Relaxed structures from a DFT study of Th at the Σ3 (111)[1-10] symmetric tilt grain boundary in fcc Ir

They can include metastable forms and reference structures, such as a clean host or a free molecule. Learned potentials proposed many of the starting structures, and made any amorphous part.

A periodic cell (Ir143Th), relaxed in r2SCAN with the first 12 atoms held:
144
Lattice="8.1564 -4.7091 0 8.1564 4.7091 0 0 0 26.646" pbc="T T T"
Ir 6.118 -3.532 0
Ir 8.836 -3.532 0
Ir 2.04 -1.177 0
Ir 4.758 -1.177 0
Ir 7.477 -1.177 0
Ir 10.196 -1.177 0
Ir 12.914 -1.177 0
Ir 3.399 1.177 0
Ir 6.117 1.177 0
Ir 8.836 1.177 0
Ir 11.555 1.177 0
Ir 7.477 3.532 0
Ir 6.116 -1.961 2.22
Ir 8.837 -1.963 2.221
Ir 11.555 -1.963 2.221
Ir 2.04 0.393 2.221
Ir 4.761 0.391 2.224
Ir 7.475 0.393 2.22
Ir 10.197 0.394 2.223
Ir 12.917 0.393 2.22
Ir 15.632 0.391 2.223
Ir 6.12 2.748 2.221
Ir 8.837 2.744 2.22
Ir 11.556 2.744 2.221
Ir 4.757 -2.747 4.426
Ir 7.477 -2.747 4.419
Ir 10.195 -2.747 4.428
Ir 0.679 -0.392 4.419
Ir 3.398 -0.392 4.419
Ir 6.117 -0.392 4.426
Ir 8.836 -0.393 4.419
Ir 11.554 -0.392 4.419
Ir 14.274 -0.392 4.426
Ir 4.758 1.962 4.419
Ir 7.476 1.963 4.426
Ir 10.195 1.962 4.426
Ir 6.121 -3.528 6.649
Ir 8.834 -3.534 6.639
Ir 4.753 -1.176 6.648
Ir 7.454 -1.164 6.609
Ir 10.196 -1.175 6.639
Ir 12.939 -1.164 6.609
Ir 3.401 1.176 6.64
Ir 6.114 1.181 6.648
Ir 8.835 1.172 6.649
Ir 11.557 1.172 6.649
Ir 7.483 3.533 6.649
Ir 10.196 3.504 6.609
Ir 8.799 -1.941 8.811
Ir 11.593 -1.939 8.808
Ir 2.038 0.348 8.808
Ir 7.484 -4.313 8.883
Ir 6.109 -1.956 8.865
Ir 4.751 0.396 8.882
Ir 7.467 0.397 8.865
Ir 10.196 0.384 8.883
Ir 12.922 0.397 8.867
Ir 8.836 2.738 8.867
Ir 11.554 2.737 8.866
Ir 6.125 2.753 8.866
Ir 4.761 -2.746 11.092
Ir 7.407 -2.747 11.094
Ir 3.435 -0.456 11.096
Ir 6.119 -0.394 11.095
Ir 14.275 -0.393 11.095
Ir 8.801 -0.332 11.094
Ir 11.593 -0.331 11.095
Ir 4.831 1.961 11.096
Ir 7.477 1.959 11.092
Ir 10.197 1.962 11.095
Ir 8.801 4.253 11.095
Th 10.198 -2.748 11.161
Ir 2.041 -1.165 13.341
Ir 4.764 -1.193 13.346
Ir 7.491 -1.186 13.341
Ir 12.904 -1.185 13.341
Ir 6.134 1.179 13.346
Ir 8.828 1.187 13.345
Ir 11.568 1.187 13.345
Ir 14.261 1.18 13.345
Ir 7.475 3.516 13.345
Ir 8.757 -3.58 13.432
Ir 10.198 -1.085 13.432
Ir 3.481 1.129 13.431
Ir 4.757 -2.747 15.584
Ir 7.467 -2.734 15.6
Ir 10.195 -2.747 15.58
Ir 3.392 -0.408 15.6
Ir 6.116 -0.392 15.581
Ir 8.82 -0.39 15.6
Ir 11.571 -0.389 15.599
Ir 14.276 -0.392 15.58
Ir 4.768 1.975 15.6
Ir 7.476 1.962 15.584
Ir 10.196 1.959 15.58
Ir 8.841 4.301 15.599
Ir 6.112 -1.959 17.796
Ir 8.834 -1.961 17.788
Ir 11.555 -1.962 17.787
Ir 2.038 0.392 17.787
Ir 4.759 0.391 17.791
Ir 7.472 0.395 17.796
Ir 10.195 0.395 17.791
Ir 12.917 0.395 17.795
Ir 15.63 0.391 17.791
Ir 6.12 2.75 17.794
Ir 8.835 2.743 17.795
Ir 11.554 2.743 17.794
Ir 6.119 -3.531 20.009
Ir 8.837 -3.532 20.004
Ir 2.04 -1.179 20.008
Ir 4.757 -1.178 20.008
Ir 7.477 -1.178 20.008
Ir 10.196 -1.178 20.004
Ir 12.916 -1.177 20.008
Ir 3.399 1.177 20.005
Ir 6.117 1.178 20.008
Ir 8.836 1.175 20.009
Ir 11.556 1.175 20.009
Ir 7.479 3.531 20.009
Ir 4.758 -2.748 22.223
Ir 7.478 -2.747 22.224
Ir 10.196 -2.747 22.221
Ir 0.68 -0.392 22.224
Ir 3.398 -0.392 22.223
Ir 6.117 -0.392 22.223
Ir 8.836 -0.394 22.224
Ir 11.555 -0.393 22.224
Ir 14.274 -0.393 22.223
Ir 4.757 1.963 22.223
Ir 7.477 1.962 22.223
Ir 10.196 1.962 22.223
Ir 7.476 -4.316 24.425
Ir 3.398 -1.962 24.425
Ir 6.117 -1.961 24.425
Ir 8.836 -1.962 24.425
Ir 11.554 -1.962 24.425
Ir 2.038 0.394 24.425
Ir 4.756 0.393 24.425
Ir 7.476 0.393 24.424
Ir 10.195 0.393 24.425
Ir 12.914 0.393 24.425
Ir 6.117 2.748 24.425
Ir 8.835 2.747 24.425

A periodic cell (Ir143Th), relaxed in r2SCAN with the first 12 atoms held:
144
Lattice="8.1564 -4.7091 0 8.1564 4.7091 0 0 0 26.646" pbc="T T T"
Ir 6.118 -3.532 0
Ir 8.836 -3.532 0
Ir 2.04 -1.177 0
Ir 4.758 -1.177 0
Ir 7.477 -1.177 0
Ir 10.196 -1.177 0
Ir 12.914 -1.177 0
Ir 3.399 1.177 0
Ir 6.117 1.177 0
Ir 8.836 1.177 0
Ir 11.555 1.177 0
Ir 7.477 3.532 0
Ir 7.479 -4.316 2.22
Ir 3.398 -1.962 2.221
Ir 6.118 -1.963 2.221
Ir 8.836 -1.965 2.22
Ir 11.555 -1.962 2.22
Ir 2.038 0.393 2.22
Ir 4.758 0.393 2.221
Ir 7.477 0.392 2.221
Ir 10.196 0.392 2.221
Ir 12.915 0.393 2.221
Ir 6.118 2.747 2.221
Ir 8.836 2.747 2.22
Ir 4.756 -2.745 4.42
Ir 7.477 -2.747 4.423
Ir 10.195 -2.747 4.422
Ir 0.679 -0.393 4.422
Ir 3.4 -0.394 4.425
Ir 6.115 -0.391 4.42
Ir 8.836 -0.391 4.424
Ir 11.557 -0.391 4.42
Ir 14.273 -0.394 4.424
Ir 4.759 1.964 4.42
Ir 7.477 1.96 4.42
Ir 10.195 1.96 4.42
Ir 6.119 -3.532 6.634
Ir 8.837 -3.532 6.643
Ir 2.039 -1.177 6.633
Ir 4.756 -1.176 6.641
Ir 7.478 -1.178 6.634
Ir 10.195 -1.178 6.634
Ir 12.917 -1.177 6.64
Ir 3.398 1.177 6.633
Ir 6.118 1.177 6.641
Ir 8.837 1.175 6.64
Ir 11.556 1.177 6.641
Ir 7.477 3.533 6.634
Ir 6.09 -1.946 8.819
Ir 11.585 -1.946 8.818
Ir 8.837 2.712 8.818
Ir 8.837 -1.96 8.855
Ir 2.042 0.391 8.855
Ir 4.752 0.398 8.862
Ir 7.474 0.385 8.862
Ir 10.198 0.385 8.862
Ir 12.919 0.398 8.862
Ir 15.631 0.391 8.855
Ir 6.125 2.748 8.862
Ir 11.547 2.749 8.862
Ir 7.436 -2.724 11.014
Ir 10.236 -2.722 11.013
Ir 8.835 4.269 11.013
Ir 4.75 -2.742 11.064
Ir 3.39 -0.388 11.083
Ir 6.109 -0.389 11.064
Ir 8.836 -0.401 11.083
Ir 11.562 -0.388 11.065
Ir 14.281 -0.388 11.083
Ir 4.765 1.967 11.066
Ir 7.477 1.954 11.065
Ir 10.195 1.954 11.066
Th 8.838 -3.533 13.323
Ir 4.761 -1.179 13.323
Ir 12.915 -1.178 13.322
Ir 7.43 -1.108 13.321
Ir 10.247 -1.105 13.322
Ir 3.486 1.182 13.324
Ir 6.118 1.175 13.322
Ir 8.837 1.177 13.322
Ir 11.558 1.177 13.322
Ir 14.19 1.183 13.321
Ir 7.44 3.451 13.322
Ir 10.235 3.454 13.324
Ir 4.752 -2.743 15.58
Ir 7.438 -2.725 15.632
Ir 10.237 -2.722 15.632
Ir 3.392 -0.389 15.562
Ir 6.111 -0.389 15.58
Ir 8.837 -0.402 15.562
Ir 11.563 -0.389 15.58
Ir 14.282 -0.389 15.562
Ir 4.766 1.966 15.58
Ir 7.478 1.953 15.58
Ir 10.196 1.953 15.58
Ir 8.835 4.268 15.632
Ir 8.836 -1.959 17.791
Ir 6.09 -1.946 17.827
Ir 11.585 -1.946 17.828
Ir 2.041 0.391 17.79
Ir 4.753 0.398 17.783
Ir 7.474 0.385 17.783
Ir 10.198 0.385 17.784
Ir 12.919 0.398 17.783
Ir 15.63 0.391 17.791
Ir 6.125 2.749 17.784
Ir 8.837 2.713 17.828
Ir 11.548 2.749 17.783
Ir 6.119 -3.533 20.012
Ir 8.837 -3.532 20.003
Ir 2.039 -1.177 20.012
Ir 4.756 -1.176 20.005
Ir 7.478 -1.179 20.012
Ir 10.195 -1.178 20.012
Ir 12.917 -1.177 20.006
Ir 3.398 1.177 20.012
Ir 6.119 1.177 20.004
Ir 8.838 1.175 20.006
Ir 11.556 1.176 20.004
Ir 7.477 3.532 20.012
Ir 4.757 -2.746 22.226
Ir 7.478 -2.748 22.222
Ir 10.196 -2.747 22.223
Ir 0.68 -0.393 22.223
Ir 3.4 -0.394 22.221
Ir 6.116 -0.392 22.226
Ir 8.837 -0.391 22.221
Ir 11.558 -0.392 22.226
Ir 14.273 -0.394 22.222
Ir 4.761 1.963 22.225
Ir 7.478 1.959 22.226
Ir 10.196 1.96 22.225
Ir 7.478 -4.315 24.427
Ir 3.397 -1.961 24.425
Ir 6.117 -1.962 24.425
Ir 8.836 -1.964 24.427
Ir 11.554 -1.962 24.426
Ir 2.037 0.394 24.426
Ir 4.756 0.393 24.425
Ir 7.476 0.392 24.425
Ir 10.195 0.392 24.425
Ir 12.915 0.393 24.425
Ir 6.117 2.748 24.425
Ir 8.836 2.748 24.426

A slab (Ir143Th), relaxed in r2SCAN with the first 12 atoms held:
144
Lattice="8.1564 -4.7091 0 8.1564 4.7091 0 0 0 37.32" pbc="T T F"
Ir 6.118 -3.532 19.77
Ir 8.836 -3.532 19.77
Ir 2.04 -1.178 19.77
Ir 4.759 -1.178 19.77
Ir 7.477 -1.178 19.77
Ir 10.196 -1.178 19.77
Ir 12.915 -1.178 19.77
Ir 3.399 1.177 19.77
Ir 6.118 1.177 19.77
Ir 8.837 1.177 19.77
Ir 11.556 1.177 19.77
Ir 7.477 3.531 19.77
Ir 6.116 -3.531 6.502
Ir 8.835 -3.531 6.502
Ir 2.038 -1.177 6.502
Ir 4.757 -1.177 6.502
Ir 7.476 -1.177 6.502
Ir 10.194 -1.177 6.502
Ir 12.913 -1.177 6.502
Ir 3.398 1.178 6.502
Ir 6.116 1.178 6.502
Ir 8.835 1.178 6.502
Ir 11.554 1.178 6.502
Ir 7.476 3.532 6.502
Ir 4.757 -2.746 8.673
Ir 7.476 -2.746 8.673
Ir 10.194 -2.746 8.673
Ir 0.678 -0.392 8.673
Ir 3.397 -0.392 8.673
Ir 6.116 -0.392 8.673
Ir 8.835 -0.392 8.673
Ir 11.554 -0.392 8.673
Ir 14.273 -0.392 8.673
Ir 4.757 1.963 8.673
Ir 7.476 1.963 8.673
Ir 10.194 1.963 8.673
Ir 7.476 -4.317 10.88
Ir 3.398 -1.962 10.88
Ir 6.117 -1.962 10.88
Ir 8.836 -1.962 10.88
Ir 11.555 -1.962 10.88
Ir 2.039 0.393 10.88
Ir 4.758 0.393 10.88
Ir 7.476 0.393 10.88
Ir 10.195 0.393 10.88
Ir 12.914 0.392 10.88
Ir 6.117 2.747 10.88
Ir 8.836 2.747 10.88
Ir 6.117 -3.532 13.108
Ir 8.836 -3.532 13.108
Ir 2.039 -1.178 13.109
Ir 4.758 -1.177 13.108
Ir 7.477 -1.178 13.108
Ir 10.196 -1.177 13.108
Ir 12.915 -1.178 13.109
Ir 3.399 1.177 13.108
Ir 6.118 1.177 13.108
Ir 8.836 1.177 13.108
Ir 11.555 1.177 13.108
Ir 7.477 3.532 13.108
Ir 4.757 -2.747 15.331
Ir 7.476 -2.746 15.332
Ir 10.195 -2.747 15.33
Ir 0.679 -0.392 15.332
Ir 3.397 -0.392 15.332
Ir 6.116 -0.392 15.332
Ir 8.835 -0.393 15.332
Ir 11.555 -0.393 15.332
Ir 14.274 -0.392 15.332
Ir 4.757 1.963 15.332
Ir 7.476 1.962 15.331
Ir 10.195 1.962 15.332
Ir 7.477 -4.316 17.542
Ir 3.398 -1.962 17.542
Ir 6.117 -1.962 17.542
Ir 8.836 -1.962 17.54
Ir 11.554 -1.962 17.54
Ir 2.039 0.393 17.541
Ir 4.757 0.393 17.542
Ir 7.476 0.393 17.542
Ir 10.195 0.392 17.542
Ir 12.914 0.393 17.542
Ir 6.117 2.747 17.542
Ir 8.836 2.747 17.542
Ir 3.396 -1.959 22.001
Ir 6.117 -1.961 22.001
Ir 8.836 -1.962 22
Ir 11.552 -1.962 21.999
Ir 2.037 0.396 21.999
Ir 4.759 0.392 22.004
Ir 7.476 0.393 22.001
Ir 10.194 0.397 22.004
Ir 12.912 0.392 22
Ir 15.628 0.392 22.004
Ir 6.114 2.748 22.001
Ir 8.835 2.75 22
Ir 4.757 -2.746 24.203
Ir 7.478 -2.747 24.21
Ir 10.195 -2.746 24.218
Ir 0.679 -0.389 24.21
Ir 3.397 -0.389 24.21
Ir 6.121 -0.394 24.216
Ir 8.837 -0.393 24.21
Ir 11.552 -0.393 24.21
Ir 14.269 -0.394 24.216
Ir 4.755 1.962 24.21
Ir 7.476 1.963 24.203
Ir 10.195 1.968 24.216
Ir 6.124 -3.524 26.435
Ir 4.748 -1.175 26.435
Ir 7.473 -1.174 26.429
Ir 12.919 -1.174 26.429
Ir 6.112 1.186 26.435
Ir 8.833 1.169 26.435
Ir 11.559 1.168 26.435
Ir 7.487 3.534 26.435
Ir 10.196 3.527 26.429
Ir 8.841 -3.529 26.453
Ir 10.196 -1.182 26.453
Ir 3.395 1.18 26.452
Ir 6.116 -1.947 28.626
Ir 7.464 0.388 28.626
Ir 12.927 0.388 28.627
Ir 8.847 2.74 28.627
Ir 11.543 2.739 28.627
Ir 6.119 2.762 28.627
Ir 7.497 -4.304 28.653
Ir 8.85 -1.969 28.698
Ir 11.538 -1.97 28.699
Ir 2.038 0.412 28.699
Ir 4.737 0.406 28.654
Ir 10.195 0.37 28.653
Ir 7.422 -2.776 30.817
Ir 4.757 -2.745 30.833
Ir 3.453 -0.422 30.817
Ir 6.131 -0.399 30.81
Ir 14.259 -0.399 30.81
Ir 8.835 -0.329 30.817
Ir 11.554 -0.328 30.817
Ir 4.812 1.932 30.817
Ir 7.476 1.964 30.833
Ir 10.195 1.98 30.81
Ir 8.781 4.287 30.817
Th 10.192 -2.744 31.734
